Relaxed structures from a DFT study of RuCl2(CO)2 adsorbed on Ru(0001)

They can include metastable forms and reference structures, such as a clean host or a free molecule. Learned potentials proposed many of the starting structures, and made any amorphous part.

A slab (C2Cl2O2Ru65), relaxed in rev-vdW-DF2 with the first 32 atoms held:
71
Lattice="10.8425 0 0 -5.4212 9.3898 0 0 0 22.5" pbc="T T F"
Ru 0 1.565 6
Ru 2.711 1.565 6
Ru 5.421 1.565 6
Ru 8.132 1.565 6
Ru -1.355 3.912 6
Ru 1.355 3.912 6
Ru 4.066 3.912 6
Ru 6.777 3.912 6
Ru -2.711 6.26 6
Ru 0 6.26 6
Ru 2.711 6.26 6
Ru 5.421 6.26 6
Ru -4.066 8.607 6
Ru -1.355 8.607 6
Ru 1.355 8.607 6
Ru 4.066 8.607 6
Ru 1.355 0.783 8.138
Ru 4.066 0.783 8.138
Ru 6.777 0.783 8.138
Ru 9.487 0.783 8.138
Ru 0 3.13 8.138
Ru 2.711 3.13 8.138
Ru 5.421 3.13 8.138
Ru 8.132 3.13 8.138
Ru -1.355 5.477 8.138
Ru 1.355 5.477 8.138
Ru 4.066 5.477 8.138
Ru 6.777 5.477 8.138
Ru -2.711 7.825 8.138
Ru 0 7.825 8.138
Ru 2.711 7.825 8.138
Ru 5.421 7.825 8.138
Ru -0.005 1.568 10.196
Ru 2.748 1.576 10.223
Ru -4.057 8.569 10.223
Ru 5.425 1.554 10.286
Ru 8.155 1.555 10.277
Ru -1.336 3.898 10.277
Ru 1.35 3.921 10.287
Ru 4.075 3.922 10.271
Ru 6.783 3.909 10.288
Ru 5.418 6.248 10.271
Ru -2.699 6.262 10.286
Ru 0.003 6.256 10.274
Ru 2.715 6.257 10.29
Ru -1.348 8.603 10.295
Ru 1.361 8.607 10.274
Ru 4.056 8.608 10.287
Ru 1.335 0.794 12.171
Ru 6.765 0.789 12.334
Ru 2.728 3.132 12.343
Ru 5.457 3.144 12.322
Ru 8.107 3.144 12.339
Ru 6.782 5.44 12.322
Ru -1.367 5.484 12.334
Ru 1.356 5.516 12.343
Ru 4.064 5.478 12.33
Ru 0.019 7.814 12.339
Ru 2.677 7.804 12.343
Ru 5.428 7.809 12.343
Ru 4.034 0.801 12.36
Ru -2.743 7.843 12.361
Ru 9.463 0.769 12.469
Ru 0 3.158 12.469
Ru 0.479 1.289 14.364
C 9.387 0.699 14.497
Cl 3.06 1.895 14.489
C 0.022 3.258 14.497
Cl -4.175 8.139 14.488
O 8.711 0.464 15.44
O -0.112 3.962 15.44

A slab (C2Cl2O2Ru65), relaxed in rev-vdW-DF2 with the first 32 atoms held:
71
Lattice="10.8425 0 0 -5.4212 9.3898 0 0 0 22.5" pbc="T T F"
Ru 0 1.565 6
Ru 2.711 1.565 6
Ru 5.421 1.565 6
Ru 8.132 1.565 6
Ru -1.355 3.912 6
Ru 1.355 3.912 6
Ru 4.066 3.912 6
Ru 6.777 3.912 6
Ru -2.711 6.26 6
Ru 0 6.26 6
Ru 2.711 6.26 6
Ru 5.421 6.26 6
Ru -4.066 8.607 6
Ru -1.355 8.607 6
Ru 1.355 8.607 6
Ru 4.066 8.607 6
Ru 1.355 0.783 8.138
Ru 4.066 0.783 8.138
Ru 6.777 0.783 8.138
Ru 9.487 0.783 8.138
Ru 0 3.13 8.138
Ru 2.711 3.13 8.138
Ru 5.421 3.13 8.138
Ru 8.132 3.13 8.138
Ru -1.355 5.477 8.138
Ru 1.355 5.477 8.138
Ru 4.066 5.477 8.138
Ru 6.777 5.477 8.138
Ru -2.711 7.825 8.138
Ru 0 7.825 8.138
Ru 2.711 7.825 8.138
Ru 5.421 7.825 8.138
Ru -1.347 3.884 10.223
Ru 1.356 3.912 10.247
Ru -2.742 6.278 10.226
Ru 0.029 6.267 10.223
Ru 0.008 1.569 10.281
Ru 2.712 1.56 10.275
Ru 5.435 1.557 10.268
Ru 8.145 1.558 10.277
Ru 4.071 3.914 10.275
Ru 6.781 3.908 10.275
Ru 2.711 6.251 10.281
Ru 5.431 6.254 10.292
Ru -4.056 8.602 10.292
Ru -1.349 8.606 10.275
Ru 1.368 8.6 10.277
Ru 4.078 8.601 10.291
Ru -1.317 5.455 12.18
Ru 1.365 0.768 12.336
Ru 4.068 0.819 12.327
Ru 6.789 0.775 12.326
Ru 9.496 0.754 12.334
Ru 2.739 3.114 12.328
Ru 5.391 3.11 12.327
Ru 8.103 3.118 12.348
Ru 4.083 5.476 12.336
Ru 2.74 7.832 12.334
Ru 5.411 7.831 12.338
Ru -0.004 7.855 12.348
Ru 6.798 5.441 12.366
Ru -2.668 7.825 12.366
Ru 0.019 3.108 12.481
Ru 1.384 5.472 12.481
Ru -0.458 4.959 14.399
C 0.033 3.016 14.532
Cl 7.82 4.4 14.475
C 1.471 5.506 14.532
Cl -1.255 7.459 14.474
O 0.215 2.285 15.444
O 2.195 5.713 15.445

A slab (C2Cl2O2Ru65), relaxed in rev-vdW-DF2 with the first 32 atoms held:
71
Lattice="10.8425 0 0 -5.4212 9.3898 0 0 0 22.5" pbc="T T F"
Ru 0 1.565 6
Ru 2.711 1.565 6
Ru 5.421 1.565 6
Ru 8.132 1.565 6
Ru -1.355 3.912 6
Ru 1.355 3.912 6
Ru 4.066 3.912 6
Ru 6.777 3.912 6
Ru -2.711 6.26 6
Ru 0 6.26 6
Ru 2.711 6.26 6
Ru 5.421 6.26 6
Ru -4.066 8.607 6
Ru -1.355 8.607 6
Ru 1.355 8.607 6
Ru 4.066 8.607 6
Ru 1.355 0.783 8.138
Ru 4.066 0.783 8.138
Ru 6.777 0.783 8.138
Ru 9.487 0.783 8.138
Ru 0 3.13 8.138
Ru 2.711 3.13 8.138
Ru 5.421 3.13 8.138
Ru 8.132 3.13 8.138
Ru -1.355 5.477 8.138
Ru 1.355 5.477 8.138
Ru 4.066 5.477 8.138
Ru 6.777 5.477 8.138
Ru -2.711 7.825 8.138
Ru 0 7.825 8.138
Ru 2.711 7.825 8.138
Ru 5.421 7.825 8.138
Ru 1.361 3.869 10.226
Ru -0.018 6.27 10.224
Ru 2.738 6.27 10.221
Ru 0.003 1.565 10.296
Ru 2.716 1.566 10.295
Ru 5.424 1.558 10.277
Ru 8.14 1.556 10.276
Ru -1.351 3.908 10.275
Ru 4.072 3.909 10.273
Ru 6.783 3.916 10.268
Ru -2.702 6.265 10.276
Ru 5.425 6.266 10.278
Ru -4.059 8.607 10.291
Ru -1.34 8.602 10.28
Ru 1.363 8.603 10.25
Ru 4.064 8.606 10.279
Ru 1.36 5.522 12.177
Ru 1.359 0.763 12.338
Ru 4.059 0.791 12.337
Ru 6.779 0.815 12.335
Ru 9.496 0.792 12.34
Ru 5.453 3.111 12.327
Ru 8.101 3.107 12.327
Ru 4.09 5.453 12.347
Ru 6.78 5.487 12.324
Ru -2.728 7.842 12.337
Ru 5.448 7.838 12.335
Ru -0.012 3.161 12.362
Ru 2.729 3.16 12.364
Ru -1.377 5.447 12.354
Ru -0.004 7.848 12.48
Ru 2.719 7.844 12.473
Ru 1.367 6.509 14.4
Cl -0.405 4.589 14.482
Cl 3.125 4.576 14.477
C -0.065 7.917 14.529
C 2.798 7.907 14.532
O -0.596 8.449 15.443
O 3.349 8.438 15.434

A slab (C2Cl2O2Ru65), relaxed in rev-vdW-DF2 with the first 32 atoms held:
71
Lattice="10.8425 0 0 -5.4212 9.3898 0 0 0 22.5" pbc="T T F"
Ru 0 1.565 6
Ru 2.711 1.565 6
Ru 5.421 1.565 6
Ru 8.132 1.565 6
Ru -1.355 3.912 6
Ru 1.355 3.912 6
Ru 4.066 3.912 6
Ru 6.777 3.912 6
Ru -2.711 6.26 6
Ru 0 6.26 6
Ru 2.711 6.26 6
Ru 5.421 6.26 6
Ru -4.066 8.607 6
Ru -1.355 8.607 6
Ru 1.355 8.607 6
Ru 4.066 8.607 6
Ru 1.355 0.783 8.138
Ru 4.066 0.783 8.138
Ru 6.777 0.783 8.138
Ru 9.487 0.783 8.138
Ru 0 3.13 8.138
Ru 2.711 3.13 8.138
Ru 5.421 3.13 8.138
Ru 8.132 3.13 8.138
Ru -1.355 5.477 8.138
Ru 1.355 5.477 8.138
Ru 4.066 5.477 8.138
Ru 6.777 5.477 8.138
Ru -2.711 7.825 8.138
Ru 0 7.825 8.138
Ru 2.711 7.825 8.138
Ru 5.421 7.825 8.138
Ru 5.427 1.522 10.225
Ru 4.048 3.922 10.224
Ru 6.805 3.923 10.221
Ru 0.006 1.568 10.268
Ru 2.715 1.56 10.275
Ru 8.138 1.561 10.273
Ru -1.351 3.918 10.278
Ru 1.364 3.917 10.276
Ru -2.712 6.258 10.279
Ru 0.007 6.259 10.291
Ru 2.726 6.255 10.28
Ru 5.429 6.256 10.25
Ru -4.058 8.598 10.276
Ru -1.352 8.607 10.296
Ru 1.361 8.608 10.295
Ru 4.069 8.6 10.277
Ru 5.426 3.175 12.177
Ru 1.324 0.759 12.327
Ru 9.519 0.763 12.327
Ru 0.003 3.14 12.324
Ru 8.156 3.106 12.348
Ru -1.329 5.49 12.335
Ru 1.338 5.495 12.337
Ru -2.701 7.834 12.34
Ru 0.003 7.806 12.338
Ru 2.704 7.833 12.337
Ru 5.423 7.858 12.335
Ru 4.054 0.813 12.362
Ru 6.795 0.812 12.364
Ru 2.688 3.099 12.354
Ru 4.061 5.499 12.48
Ru 6.784 5.497 12.473
Ru 5.432 4.161 14.4
Cl 3.662 2.238 14.481
Cl 7.193 2.231 14.479
C 3.986 5.555 14.53
C 6.849 5.573 14.532
O -3.456 6.12 15.433
O 3.441 6.073 15.444
